Relaxed crystal structures

CaMg3In2 (C2/m), relaxed in r2SCAN+rVV10:
{"group": "C2/m", "cell": {"a": 17.376, "b": 4.74, "c": 7.712, "beta": 110.07}, "sites": [["Ca", "4i", 0.1164, 0, 0.1775], ["Mg", "4i", 0.0721, 0, 0.6969], ["Mg", "4i", 0.3044, 0, 0.0861], ["Mg", "4i", 0.3729, 0, 0.5022], ["In", "4i", 0.2373, 0, 0.6697], ["In", "4i", 0.4811, 0, 0.1685]]}

KIn2 (Imma), relaxed in r2SCAN+rVV10:
{"group": "Imma", "cell": {"a": 5.05, "b": 8.529, "c": 8.674}, "sites": [["K", "4e", 0, 0.25, 0.5677], ["In", "8h", 0, 0.0708, 0.1606]]}

Rb3AuIn8 (I-4m2), relaxed in r2SCAN+rVV10:
{"group": "I-4m2", "cell": {"a": 6.719, "c": 17.209}, "sites": [["Rb", "2a", 0, 0, 0], ["Rb", "4f", 0, 0.5, 0.3737], ["Au", "2b", 0, 0, 0.5], ["In", "8i", 0.2101, 0, 0.2163], ["In", "8i", 0.2826, 0, 0.3932]]}

CsAuIn4 (P4/nmm), relaxed in r2SCAN+rVV10:
{"group": "P4/nmm", "origin": 1, "cell": {"a": 4.789, "c": 15.729}, "sites": [["Cs", "2c", 0, 0.5, 0.4104], ["Au", "2c", 0, 0.5, 0.0976], ["In", "2a", 0, 0, 0], ["In", "4f", 0, 0, 0.1992], ["In", "2c", 0, 0.5, 0.6876]]}

CsLiScIn3 (P4/nmm), relaxed in r2SCAN+rVV10:
{"group": "P4/nmm", "origin": 1, "cell": {"a": 4.784, "c": 18.079}, "sites": [["Cs", "2c", 0, 0.5, 0.633], ["Sc", "2c", 0, 0.5, 0.1017], ["Li", "2c", 0, 0.5, 0.9069], ["In", "2a", 0, 0, 0], ["In", "4f", 0, 0, 0.1961]]}

CsAgIn4 (P4/nmm), relaxed in r2SCAN+rVV10:
{"group": "P4/nmm", "origin": 1, "cell": {"a": 4.864, "c": 15.439}, "sites": [["Cs", "2c", 0, 0.5, 0.4087], ["Ag", "2c", 0, 0.5, 0.0975], ["In", "2a", 0, 0, 0], ["In", "4f", 0, 0, 0.1988], ["In", "2c", 0, 0.5, 0.689]]}

Cs2AuIn6 (I4/mmm), relaxed in r2SCAN+rVV10:
{"group": "I4/mmm", "cell": {"a": 4.812, "c": 25.321}, "sites": [["Au", "2a", 0, 0, 0], ["In", "8g", 0, 0.5, 0.0616], ["In", "4e", 0, 0, 0.3668], ["Cs", "4e", 0, 0, 0.1937]]}

CsAuTlIn3 (P4/nmm), relaxed in r2SCAN+rVV10:
{"group": "P4/nmm", "origin": 1, "cell": {"a": 4.804, "c": 15.683}, "sites": [["Cs", "2c", 0, 0.5, 0.4084], ["Au", "2c", 0, 0.5, 0.0979], ["In", "2a", 0, 0, 0], ["In", "4f", 0, 0, 0.1989], ["Tl", "2c", 0, 0.5, 0.6818]]}

CsRbAuTl2In4 (P4/nmm), relaxed in r2SCAN+rVV10:
{"group": "P4/nmm", "origin": 1, "cell": {"a": 4.787, "c": 24.981}, "sites": [["Rb", "2c", 0, 0.5, 0.0575], ["Tl", "2c", 0, 0.5, 0.897], ["In", "4f", 0, 0, 0.1823], ["Au", "2c", 0, 0.5, 0.245], ["In", "4f", 0, 0, 0.3074], ["Tl", "2c", 0, 0.5, 0.6141], ["Cs", "2c", 0, 0.5, 0.4414]]}

Cs2AuTl2In4 (I4/mmm), relaxed in r2SCAN+rVV10:
{"group": "I4/mmm", "cell": {"a": 4.806, "c": 25.385}, "sites": [["Au", "2a", 0, 0, 0], ["In", "8g", 0, 0.5, 0.0613], ["Tl", "4e", 0, 0, 0.3617], ["Cs", "4e", 0, 0, 0.1925]]}

Cs2AuTl2In4 (I4/mmm), relaxed in PBEsol:
{"group": "I4/mmm", "cell": {"a": 4.797, "c": 25.557}, "sites": [["Au", "2a", 0, 0, 0], ["In", "8g", 0, 0.5, 0.061], ["Tl", "4e", 0, 0, 0.3622], ["Cs", "4e", 0, 0, 0.1898]]}

Cs2AuTl2In3Ga (Imm2), relaxed in r2SCAN+rVV10:
{"group": "Imm2", "cell": {"a": 4.792, "b": 4.739, "c": 25.22}, "sites": [["Au", "2a", 0, 0, 0], ["Ga", "2b", 0, 0.5, 0.0548], ["In", "2b", 0, 0.5, 0.9369], ["In", "2b", 0, 0.5, 0.5569], ["In", "2b", 0, 0.5, 0.4352], ["Tl", "2a", 0, 0, 0.3582], ["Tl", "2a", 0, 0, 0.6295], ["Cs", "2a", 0, 0, 0.185], ["Cs", "2a", 0, 0, 0.8009]]}

CsRbAuTl2In4 (I4mm), relaxed in r2SCAN+rVV10:
{"group": "I4mm", "cell": {"a": 4.787, "c": 25.109}, "sites": [["Au", "2a", 0, 0, 0], ["In", "4b", 0, 0.5, 0.0622], ["In", "4b", 0, 0.5, 0.9377], ["Tl", "2a", 0, 0, 0.6407], ["Tl", "2a", 0, 0, 0.359], ["Cs", "2a", 0, 0, 0.1951], ["Rb", "2a", 0, 0, 0.8131]]}

CsAuTlIn3 (Cmcm), relaxed in r2SCAN+rVV10:
{"group": "Cmcm", "cell": {"a": 4.689, "b": 18.799, "c": 7.892}, "sites": [["Cs", "4c", 0, 0.1162, 0.25], ["Au", "4c", 0, 0.7729, 0.25], ["In", "8f", 0, 0.3088, 0.0551], ["In", "4c", 0, 0.9215, 0.25], ["Tl", "4b", 0, 0.5, 0]]}

CsAuTlIn3 (P4/mmm), relaxed in r2SCAN+rVV10:
{"group": "P4/mmm", "cell": {"a": 4.766, "c": 31.79}, "sites": [["Au", "1a", 0, 0, 0], ["In", "4i", 0, 0.5, 0.0493], ["Tl", "2h", 0.5, 0.5, 0.1109], ["Cs", "2g", 0, 0, 0.1548], ["Cs", "2h", 0.5, 0.5, 0.2458], ["Tl", "2g", 0, 0, 0.291], ["In", "4i", 0, 0.5, 0.3511], ["Au", "2h", 0.5, 0.5, 0.4019], ["In", "4i", 0, 0.5, 0.4504], ["Au", "1b", 0, 0, 0.5]]}
